Relaxed structures: F-43m ScNiSb(110) on Ia-3 Mg3P2(110)

4 cells of ScNiSb(110) on 1 of Mg3P2(110), with [1-1-1] along [1-1-1]; the film is strained by −1.3% and −1.3% in the plane and +1.0% along its normal. The learned potential PET-MAD placed the film on the substrate, for up to three pairs of terminations. DFT then relaxed up to 6 Å on each side of the interface, with the rest of the substrate held and the rest of the film rigid, and the same atoms of each slab alone.

The interface (60 Mg, 44 Ni, 40 P, 44 Sb and 44 Sc atoms), relaxed in r2SCAN+rVV10:
232
Lattice="10.365 0 0 -3.455 9.7722 0 0 0 57.6" pbc="T T F"
P 4.991 0.206 7.213
P 1.788 2.481 7.441
Mg 4.308 2.537 7.354
Mg 0.942 4.81 7.366
P 5.168 7.393 7.369
P -1.514 4.699 7.592
Mg 7.427 6.688 7.627
Mg 2.829 7.98 7.653
Mg 2.648 0.105 7.946
Mg -0.648 2.337 7.9
P 1.909 6.114 9.266
Mg 5.895 8.783 9.334
Mg 5.914 1.007 9.402
Mg 4.548 5.986 9.369
P -1.925 8.296 9.499
P 5.062 3.515 9.575
Mg 7.559 3.778 9.635
Mg 2.455 3.569 9.709
Mg -0.598 6.092 9.674
P 8.465 1.343 9.77
Mg -0.837 9.653 11.397
Mg 2.422 7.316 11.451
P 5.008 7.455 11.482
Mg -0.607 2.58 11.637
P 5.178 0.009 11.677
P -1.721 4.902 11.674
Mg 7.49 7.204 11.725
P 1.894 2.333 11.848
Mg 7.739 0.096 11.936
Mg 4.51 2.474 11.882
Mg 7.515 3.682 13.638
Mg 4.51 6.284 13.639
P -1.564 8.435 13.577
Mg -0.605 5.996 13.692
P 8.801 1.452 13.776
P 1.891 6.338 13.776
Mg 0.966 0.983 13.915
Mg 2.4 3.871 13.861
Mg 0.966 8.79 13.913
P 5.019 3.78 13.976
Mg 7.876 -0.001 15.617
P 8.474 5.002 15.692
Mg -2.626 7.52 15.671
Mg 4.284 2.156 15.838
P 1.727 2.443 15.892
Mg -0.829 2.73 15.947
P 5.182 7.329 15.892
Mg 2.626 7.139 16.113
P 1.891 9.657 16.092
Mg 5.944 4.887 16.168
P 8.801 1.106 17.808
Mg 1.055 1.015 17.924
Mg 2.489 3.903 17.869
Mg -0.966 5.869 17.871
P 5.019 3.434 18.008
P -1.891 8.32 18.008
Mg 6.305 1.204 18.147
Mg 5.855 8.374 18.145
Mg 0.605 8.662 18.092
P 1.564 6.223 18.208
Mg 6.081 4.79 19.848
Mg 9.31 2.413 19.903
P 1.564 2.558 19.924
P 5.182 0 20.124
P -1.728 4.886 20.124
Mg 2.85 7.458 20.069
Mg 4.06 2.314 20.178
P 5.346 7.214 20.323
Mg -2.4 7.36 20.345
Mg 0.829 4.982 20.399
P 5.346 3.533 22.044
Mg 6.321 1.088 22.15
Mg 1.071 1.348 22.06
Mg 0.595 8.583 22.121
P 8.817 1.448 22.259
Mg 7.863 3.872 22.316
Mg 4.389 5.844 22.344
P 1.883 6.363 22.263
Mg 5.865 8.755 22.301
P -1.89 8.663 22.474
Mg 1.013 4.894 24.081
P 5.035 0.115 24.152
P 1.805 2.473 24.203
Mg 4.407 2.666 24.227
P 5.162 7.289 24.298
P -1.551 4.807 24.403
Mg 7.746 7.142 24.382
Mg 2.582 7.585 24.55
Mg -0.758 2.229 24.623
Mg 2.525 0.038 24.824
Mg 4.585 5.806 26.239
Mg 5.827 8.715 26.216
Mg 6.071 0.811 26.287
Mg 7.489 3.777 26.289
Mg 2.311 3.37 26.418
Mg -0.704 6.018 26.369
P 1.897 6.013 26.558
P 5.006 3.359 26.734
P -1.857 8.418 26.705
P 8.566 1.347 26.774
Ni 5.911 4.719 28.515
Sb 8.57 4.794 28.723
Ni 2.452 7.136 28.682
Sb 5.069 7.249 28.659
Ni -1.019 9.628 28.708
Sb 1.603 9.631 28.7
Sc 6.815 9.686 28.717
Sb 1.572 2.317 28.79
Sc 6.773 2.258 28.769
Ni 9.331 2.311 28.753
Sc 3.312 4.739 28.779
Sc -0.11 7.293 28.792
Sc 3.326 1.067 30.84
Sc 6.763 5.962 30.805
Sc 3.31 8.393 30.824
Ni 5.928 1.094 30.886
Sb 8.512 1.083 30.881
Sc -0.142 3.525 30.881
Sb 5.066 3.534 30.861
Ni 2.485 3.55 30.907
Ni -0.991 6.012 30.894
Sb 1.595 5.973 30.869
Sb -1.868 8.432 30.876
Ni 5.931 8.428 30.862
Sb 1.611 2.316 33.03
Sc 6.784 2.309 33.027
Ni 9.373 2.309 33.027
Sc 3.331 4.759 33.03
Ni 5.921 4.757 33.002
Sb 8.507 4.768 33.021
Sc -0.127 7.2 33.026
Ni 2.464 7.197 33.013
Sb 5.062 7.205 33.008
Ni -0.994 9.638 33.021
Sb 1.605 9.646 33.022
Sc 6.779 9.638 33.025
Sc 3.325 1.088 35.179
Ni 5.915 1.087 35.179
Sb 8.516 1.096 35.178
Sc -0.13 3.531 35.179
Ni 2.46 3.53 35.179
Sb 5.061 3.539 35.178
Ni -0.995 5.973 35.179
Sb 1.606 5.982 35.178
Sc 6.78 5.974 35.179
Sb -1.849 8.425 35.178
Sc 3.325 8.417 35.179
Ni 5.915 8.416 35.179
Sb 1.606 2.318 37.344
Sc 6.78 2.309 37.345
Ni 9.37 2.308 37.345
Sc 3.325 4.753 37.345
Ni 5.915 4.751 37.345
Sb 8.516 4.761 37.344
Sc -0.13 7.196 37.345
Ni 2.46 7.194 37.345
Sb 5.061 7.204 37.344
Ni -0.995 9.637 37.345
Sb 1.606 9.647 37.344
Sc 6.78 9.639 37.345
Sc 3.325 1.088 39.511
Ni 5.915 1.087 39.511
Sb 8.516 1.096 39.51
Sc -0.13 3.531 39.511
Ni 2.46 3.53 39.511
Sb 5.061 3.539 39.51
Ni -0.995 5.973 39.511
Sb 1.606 5.982 39.51
Sc 6.78 5.974 39.511
Sb -1.849 8.425 39.51
Sc 3.325 8.417 39.511
Ni 5.915 8.416 39.511
Sb 1.606 2.318 41.676
Sc 6.78 2.309 41.676
Ni 9.37 2.308 41.677
Sc 3.325 4.753 41.676
Ni 5.915 4.751 41.677
Sb 8.516 4.761 41.676
Sc -0.13 7.196 41.676
Ni 2.46 7.194 41.677
Sb 5.061 7.204 41.676
Ni -0.995 9.637 41.677
Sb 1.606 9.647 41.676
Sc 6.78 9.639 41.676
Sc 3.325 1.088 43.842
Ni 5.915 1.087 43.843
Sb 8.516 1.096 43.842
Sc -0.13 3.531 43.842
Ni 2.46 3.53 43.843
Sb 5.061 3.539 43.842
Ni -0.995 5.973 43.843
Sb 1.606 5.982 43.842
Sc 6.78 5.974 43.842
Sb -1.849 8.425 43.842
Sc 3.325 8.417 43.842
Ni 5.915 8.416 43.843
Sb 1.605 2.317 45.988
Sc 6.78 2.307 45.986
Ni 9.373 2.31 45.987
Sc 3.325 4.75 45.986
Ni 5.918 4.753 45.987
Sb 8.515 4.76 45.988
Sc -0.13 7.193 45.986
Ni 2.463 7.196 45.987
Sb 5.06 7.203 45.988
Ni -0.992 9.639 45.987
Sb 1.605 9.646 45.988
Sc 6.78 9.636 45.986
Ni 5.921 1.092 48.123
Sb 8.509 1.088 48.136
Ni 2.466 3.535 48.123
Sb 5.054 3.531 48.136
Ni -0.989 5.978 48.123
Sb 1.599 5.974 48.136
Sb -1.856 8.417 48.136
Ni 5.921 8.421 48.123
Sc 3.33 1.09 48.169
Sc -0.125 3.533 48.169
Sc 6.785 5.976 48.169
Sc 3.33 8.419 48.169
Ni 9.43 2.385 50.137
Ni 5.975 4.829 50.137
Ni 2.52 7.271 50.137
Ni -0.935 9.715 50.137
Sc 6.801 2.337 50.245
Sc 3.346 4.78 50.245
Sc -0.109 7.223 50.245
Sc 6.801 9.666 50.245
Sb 1.624 2.341 50.449
Sb 8.534 4.784 50.449
Sb 5.079 7.228 50.449
Sb 1.624 9.671 50.449

The strained slab of F-43m ScNiSb(110) alone (44 Ni, 44 Sb and 44 Sc atoms), relaxed in r2SCAN+rVV10:
132
Lattice="10.365 0 0 -3.455 9.7722 0 0 0 35.84" pbc="T T F"
Sb 1.666 2.382 6.975
Sb 8.576 4.825 6.975
Sb 5.121 7.268 6.975
Sb 1.666 9.711 6.975
Sc 6.842 2.372 7.187
Sc 3.387 4.815 7.187
Sc -0.068 7.258 7.187
Sc 6.842 9.701 7.187
Ni 9.438 2.379 7.297
Ni 5.983 4.822 7.297
Ni 2.528 7.265 7.297
Ni -0.927 9.708 7.297
Sc 3.344 1.09 9.251
Ni 5.963 1.13 9.287
Sb 8.524 1.087 9.283
Sc -0.111 3.533 9.251
Sb 5.069 3.53 9.283
Ni 2.508 3.573 9.287
Ni -0.947 6.016 9.287
Sb 1.614 5.973 9.283
Sc 6.799 5.976 9.251
Sb -1.841 8.416 9.283
Sc 3.344 8.419 9.251
Ni 5.963 8.459 9.287
Sb 1.624 2.323 11.427
Sc 6.803 2.317 11.435
Ni 9.391 2.312 11.438
Sc 3.348 4.76 11.435
Ni 5.936 4.755 11.438
Sb 8.534 4.766 11.427
Sc -0.107 7.203 11.435
Ni 2.481 7.198 11.438
Sb 5.079 7.209 11.427
Ni -0.974 9.642 11.438
Sc 6.803 9.646 11.435
Sb 1.624 9.652 11.427
Sc 3.342 1.089 13.589
Ni 5.932 1.088 13.59
Sb 8.533 1.097 13.589
Sc -0.113 3.532 13.589
Ni 2.477 3.531 13.59
Sb 5.078 3.54 13.589
Ni -0.978 5.974 13.59
Sb 1.623 5.983 13.589
Sc 6.797 5.975 13.589
Sb -1.832 8.426 13.589
Sc 3.342 8.418 13.589
Ni 5.932 8.417 13.59
Sb 1.623 2.319 15.755
Sc 6.797 2.311 15.755
Ni 9.387 2.309 15.755
Sc 3.342 4.754 15.755
Ni 5.932 4.752 15.755
Sb 8.533 4.762 15.755
Sc -0.113 7.197 15.755
Ni 2.477 7.195 15.755
Sb 5.078 7.205 15.755
Ni -0.978 9.639 15.755
Sb 1.623 9.648 15.755
Sc 6.797 9.64 15.755
Sc 3.342 1.089 17.921
Ni 5.932 1.088 17.921
Sb 8.533 1.097 17.92
Sc -0.113 3.532 17.921
Ni 2.477 3.531 17.921
Sb 5.078 3.54 17.92
Ni -0.978 5.974 17.921
Sb 1.623 5.983 17.92
Sc 6.797 5.975 17.921
Sb -1.832 8.426 17.92
Sc 3.342 8.418 17.921
Ni 5.932 8.417 17.921
Sb 1.623 2.319 20.086
Sc 6.797 2.311 20.087
Ni 9.387 2.309 20.087
Sc 3.342 4.754 20.087
Ni 5.932 4.752 20.087
Sb 8.533 4.762 20.086
Sc -0.113 7.197 20.087
Ni 2.477 7.195 20.087
Sb 5.078 7.205 20.086
Ni -0.978 9.639 20.087
Sb 1.623 9.648 20.086
Sc 6.797 9.64 20.087
Sc 3.342 1.089 22.253
Ni 5.932 1.088 22.253
Sb 8.533 1.097 22.252
Sc -0.113 3.532 22.253
Ni 2.477 3.531 22.253
Sb 5.078 3.54 22.252
Ni -0.978 5.974 22.253
Sb 1.623 5.983 22.252
Sc 6.797 5.975 22.253
Sb -1.832 8.426 22.252
Sc 3.342 8.418 22.253
Ni 5.932 8.417 22.253
Sb 1.622 2.317 24.399
Sc 6.796 2.308 24.396
Ni 9.389 2.311 24.397
Sc 3.341 4.751 24.396
Ni 5.934 4.754 24.397
Sb 8.532 4.761 24.399
Sc -0.114 7.194 24.396
Ni 2.479 7.197 24.397
Sb 5.077 7.204 24.399
Ni -0.976 9.64 24.397
Sb 1.622 9.647 24.399
Sc 6.796 9.637 24.396
Ni 5.938 1.093 26.533
Sb 8.526 1.089 26.546
Ni 2.483 3.536 26.533
Sb 5.071 3.532 26.546
Ni -0.972 5.979 26.533
Sb 1.616 5.975 26.546
Sb -1.839 8.418 26.546
Ni 5.938 8.423 26.533
Sc 3.347 1.091 26.579
Sc -0.108 3.534 26.579
Sc 6.802 5.977 26.579
Sc 3.347 8.42 26.579
Ni 9.447 2.386 28.548
Ni 5.992 4.83 28.548
Ni 2.537 7.272 28.548
Ni -0.918 9.716 28.548
Sc 6.818 2.338 28.655
Sc 3.363 4.781 28.655
Sc -0.092 7.224 28.655
Sc 6.818 9.667 28.655
Sb 1.641 2.342 28.86
Sb 8.551 4.785 28.86
Sb 5.096 7.229 28.86
Sb 1.641 9.672 28.86

The interface (60 Mg, 44 Ni, 40 P, 44 Sb and 44 Sc atoms), relaxed in r2SCAN+rVV10:
232
Lattice="10.365 0 0 -3.455 9.7722 0 0 0 57.6" pbc="T T F"
P 1.97 6.042 7.185
P -1.824 8.316 7.373
Mg 5.913 1.076 7.474
P 4.918 3.377 7.45
P 8.389 1.398 7.606
Mg 4.399 5.837 7.57
Mg 6.279 9.114 7.569
Mg -0.38 6.368 7.716
Mg 2.368 3.721 7.836
Mg 7.32 3.669 7.933
Mg -0.865 9.647 9.211
Mg 2.407 7.288 9.318
P 5.074 7.511 9.326
Mg -0.622 2.533 9.495
P -1.613 4.895 9.54
Mg 7.602 7.211 9.518
P 1.683 9.751 9.586
Mg 7.687 0.139 9.83
P 1.855 2.284 9.792
Mg 4.47 2.453 9.832
Mg 4.535 6.312 11.524
P -1.575 8.423 11.499
Mg 7.545 3.701 11.552
Mg -0.594 6.023 11.637
P 8.79 1.45 11.691
P 1.907 6.345 11.691
Mg 0.948 0.952 11.845
Mg 2.387 3.877 11.778
Mg 0.928 8.777 11.836
P 5.031 3.797 11.879
Mg 7.876 -0.001 13.52
P 8.474 5.002 13.596
Mg -2.626 7.52 13.575
Mg 4.284 2.156 13.741
P 1.727 2.443 13.796
P 5.182 7.329 13.796
Mg -0.829 2.73 13.85
Mg 2.626 7.139 14.017
P 1.891 9.657 13.996
Mg 5.944 4.887 14.071
P 8.801 1.106 15.712
Mg 1.055 1.015 15.827
Mg 2.489 3.903 15.773
Mg -0.966 5.869 15.775
P 5.019 3.434 15.912
P -1.891 8.32 15.912
Mg 5.855 8.374 16.049
Mg 0.605 8.662 15.996
Mg 6.305 1.204 16.05
P 1.564 6.223 16.111
Mg 9.31 2.413 17.806
P 1.564 2.558 17.828
Mg 6.081 4.79 17.752
P 5.182 0 18.027
P -1.728 4.886 18.027
Mg 2.85 7.458 17.973
Mg 4.06 2.314 18.082
P 5.346 7.214 18.227
Mg -2.4 7.36 18.248
Mg 0.829 4.982 18.303
P 5.346 3.549 19.943
Mg 1.055 1.398 20.006
Mg 0.605 8.568 20.004
Mg 6.305 1.11 20.059
P 8.801 1.452 20.143
P 1.891 6.338 20.143
Mg 5.855 8.757 20.227
Mg 7.876 3.904 20.28
Mg 4.421 5.869 20.282
P -1.891 8.666 20.343
P 4.998 0.12 22.049
Mg 4.244 2.647 21.99
Mg 0.947 4.912 21.99
Mg 7.747 7.021 22.193
P 1.707 2.454 22.275
P 5.196 7.312 22.287
Mg 2.654 7.637 22.306
Mg 9.525 2.293 22.429
Mg 2.481 0.015 22.508
P -1.574 4.767 22.507
Mg 5.814 1.011 24.247
P 5.04 3.504 24.242
P 1.919 6.026 24.153
P -1.851 8.311 24.342
Mg 5.959 8.767 24.261
P 8.383 1.305 24.396
Mg 4.518 5.96 24.432
Mg 2.372 3.522 24.545
Mg 7.531 3.823 24.625
Mg -0.556 6.022 24.607
Mg -0.604 2.338 26.209
Mg -0.931 9.717 26.197
Mg 2.219 7.272 26.28
Mg 7.603 7.17 26.359
Mg 7.652 0.131 26.452
Mg 4.465 2.656 26.486
P 5.033 7.479 26.505
P 5.131 0.039 26.662
P -1.568 4.841 26.676
P 1.892 2.376 26.793
Ni 6.138 8.169 28.562
Ni 6.15 0.889 28.655
Sb 8.812 1.015 28.747
Ni 2.714 3.385 28.729
Sc 0.15 3.49 28.74
Sc 6.99 5.701 28.722
Ni -0.799 5.838 28.712
Sb 1.845 5.875 28.711
Sb -1.614 8.306 28.707
Sc 3.533 0.962 28.794
Sc 3.559 8.246 28.799
Sb 5.329 3.406 28.87
Sc 6.997 9.482 30.837
Sc 7.015 2.148 30.89
Ni -0.741 2.211 30.902
Sb 1.824 2.195 30.895
Sb -1.62 4.633 30.891
Sc 3.536 4.626 30.89
Sc 0.093 7.054 30.852
Ni 2.709 7.083 30.908
Sb 5.31 7.055 30.863
Ni -0.763 9.529 30.905
Sb 1.832 9.508 30.885
Ni 6.177 4.642 30.96
Sc 3.558 0.961 33.045
Ni 6.151 0.956 33.039
Sb 8.755 0.967 33.04
Sc 0.103 3.409 33.048
Ni 2.692 3.403 33.046
Ni -0.758 5.851 33.037
Sb 1.834 5.86 33.049
Sb -1.619 8.3 33.038
Sc 3.565 8.288 33.043
Ni 6.153 8.293 33.023
Sb 5.291 3.411 33.057
Sc 7.018 5.852 33.058
Ni -0.763 2.181 35.202
Sb 1.838 2.19 35.201
Sc 7.012 2.182 35.202
Sb -1.617 4.633 35.201
Sc 3.557 4.625 35.202
Ni 6.147 4.624 35.202
Sc 0.102 7.068 35.202
Ni 2.692 7.067 35.202
Sb 5.293 7.076 35.201
Sc -3.353 9.511 35.202
Ni -0.763 9.51 35.202
Sb 1.838 9.519 35.201
Sc 3.557 0.96 37.368
Ni 6.147 0.959 37.368
Sb 8.748 0.969 37.367
Sc 0.102 3.403 37.368
Ni 2.692 3.402 37.368
Sb 5.293 3.412 37.367
Ni -0.763 5.845 37.368
Sc 7.012 5.846 37.368
Sb 1.838 5.855 37.367
Sb -1.617 8.298 37.367
Sc 3.557 8.289 37.368
Ni 6.147 8.288 37.368
Ni -0.763 2.181 39.534
Sb 1.838 2.19 39.533
Sc 7.012 2.182 39.533
Sb -1.617 4.633 39.533
Sc 3.557 4.625 39.533
Ni 6.147 4.624 39.534
Sc 0.102 7.068 39.533
Ni 2.692 7.067 39.534
Sb 5.293 7.076 39.533
Sc -3.353 9.511 39.533
Ni -0.763 9.51 39.534
Sb 1.838 9.519 39.533
Sc 3.557 0.96 41.699
Ni 6.147 0.959 41.7
Sb 8.748 0.969 41.699
Sc 0.102 3.403 41.699
Ni 2.692 3.402 41.7
Sb 5.293 3.412 41.699
Ni -0.763 5.845 41.7
Sc 7.012 5.846 41.699
Sb 1.838 5.855 41.699
Sb -1.617 8.298 41.699
Sc 3.557 8.289 41.699
Ni 6.147 8.288 41.7
Ni -0.763 2.181 43.866
Sb 1.838 2.19 43.865
Sc 7.012 2.182 43.865
Sb -1.617 4.633 43.865
Sc 3.557 4.625 43.865
Ni 6.147 4.624 43.866
Sc 0.102 7.068 43.865
Ni 2.692 7.067 43.866
Sb 5.293 7.076 43.865
Sc -3.353 9.511 43.865
Ni -0.763 9.51 43.866
Sb 1.838 9.519 43.865
Sc 3.557 0.958 46.008
Ni 6.15 0.96 46.01
Sb 8.747 0.967 46.011
Sc 0.102 3.401 46.008
Ni 2.695 3.404 46.01
Sb 5.292 3.41 46.011
Ni -0.76 5.847 46.01
Sc 7.012 5.844 46.008
Sb 1.837 5.853 46.011
Sb -1.618 8.296 46.011
Sc 3.557 8.287 46.008
Ni 6.15 8.29 46.01
Ni -0.757 2.186 48.145
Ni 6.153 4.629 48.145
Ni 2.698 7.072 48.145
Ni -0.757 9.515 48.145
Sb 1.831 2.182 48.159
Sc 7.017 2.183 48.192
Sb -1.624 4.625 48.159
Sc 3.562 4.627 48.192
Sc 0.107 7.07 48.192
Sb 5.286 7.068 48.159
Sc -3.348 9.513 48.192
Sb 1.831 9.511 48.159
Ni 6.207 1.036 50.16
Ni 2.752 3.479 50.16
Ni -0.703 5.922 50.16
Ni 6.207 8.365 50.16
Sc 3.578 0.988 50.268
Sc 0.123 3.431 50.268
Sc 7.033 5.874 50.268
Sc 3.578 8.317 50.268
Sb 8.766 0.992 50.472
Sb 5.311 3.435 50.472
Sb 1.856 5.878 50.472
Sb -1.599 8.321 50.472
